Relaxed surfaces of Ca3SnO (Pm-3m)

Miller indices refer to the conventional cell with roughly a = 4.8 Å. A slab's termination, or an adsorbate's site, needn't be the most stable one. Unless it was free, the lattice is the bulk crystal's, which may come from another functional.

A (110) slab with O added as an adsorbate (18 Ca, 7 O and 6 Sn atoms, net moment 0.4 μB), relaxed in RPBE with the first 22 atoms held:
31
Lattice="4.9093 6.9427 0 -4.9093 6.9427 0 0 0 25.4341" pbc="T T F"
Ca -2.455 8.997 6.631
Ca 2.455 8.997 6.631
Sn 0 3.382 8.047
Ca 0 6.826 7.973
O -2.455 7.15 7.996
O 2.455 7.15 7.996
Sn 0 10.325 8.047
Ca 0 13.769 7.973
Ca -2.455 5.096 9.593
Ca 2.455 5.096 9.593
Ca -2.455 8.569 9.83
Ca 2.455 8.569 9.83
Ca 0 3.447 11.467
Sn 0 6.814 11.467
O -2.455 10.366 11.467
Ca 0 10.39 11.467
O 2.455 10.366 11.467
Sn 0 13.757 11.467
Ca -2.455 8.569 13.104
Ca 2.455 8.569 13.104
Ca -2.455 5.096 13.341
Ca 2.455 5.096 13.341
Sn -0.001 3.552 14.722
O -2.477 7.014 14.814
O 2.479 7.013 14.813
Ca -0.001 6.86 14.998
Sn 0.001 10.122 15.003
Ca 0.004 13.418 15.178
Ca -2.982 8.631 16.484
Ca 2.986 8.623 16.487
O 0.003 0.828 16.927

A (110) slab with O added as an adsorbate (18 Ca, 7 O and 6 Sn atoms), relaxed in RPBE with the first 22 atoms held:
31
Lattice="4.9093 6.9427 0 -4.9093 6.9427 0 0 0 25.4341" pbc="T T F"
Ca -2.455 8.997 6.631
Ca 2.455 8.997 6.631
Sn 0 3.382 8.047
Ca 0 6.826 7.973
O -2.455 7.15 7.996
O 2.455 7.15 7.996
Sn 0 10.325 8.047
Ca 0 13.769 7.973
Ca -2.455 5.096 9.593
Ca 2.455 5.096 9.593
Ca -2.455 8.569 9.83
Ca 2.455 8.569 9.83
Ca 0 3.447 11.467
Sn 0 6.814 11.467
O -2.455 10.366 11.467
Ca 0 10.39 11.467
O 2.455 10.366 11.467
Sn 0 13.757 11.467
Ca -2.455 8.569 13.104
Ca 2.455 8.569 13.104
Ca -2.455 5.096 13.341
Ca 2.455 5.096 13.341
Sn -0.001 3.533 14.727
O -2.46 7.134 14.879
O 2.46 7.134 14.879
Ca -0.001 6.947 14.999
Sn 0 10.278 14.966
Ca 0.001 13.74 15.071
Ca -2.681 8.937 16.342
Ca 2.679 8.936 16.343
O 0 1.734 16.368

A (110) slab (18 Ca, 6 O and 6 Sn atoms), relaxed in RPBE with the first 22 atoms held:
30
Lattice="4.9093 6.9427 0 -4.9093 6.9427 0 0 0 25.4341" pbc="T T F"
Ca -2.455 8.997 6.631
Ca 2.455 8.997 6.631
Sn 0 3.382 8.047
Ca 0 6.826 7.973
O -2.455 7.15 7.996
O 2.455 7.15 7.996
Sn 0 10.325 8.047
Ca 0 13.769 7.973
Ca -2.455 5.096 9.593
Ca 2.455 5.096 9.593
Ca -2.455 8.569 9.83
Ca 2.455 8.569 9.83
Ca 0 3.447 11.467
Sn 0 6.814 11.467
O -2.455 10.366 11.467
Ca 0 10.39 11.467
O 2.455 10.366 11.467
Sn 0 13.757 11.467
Ca -2.455 8.569 13.104
Ca 2.455 8.569 13.104
Ca -2.455 5.096 13.341
Ca 2.455 5.096 13.341
Sn -0.001 3.388 14.887
O -2.457 7.158 14.942
O 2.452 7.157 14.942
Sn 0 10.332 14.889
Ca 0.001 6.831 14.956
Ca 0.001 13.773 14.95
Ca -2.457 9.006 16.299
Ca 2.456 9.006 16.299
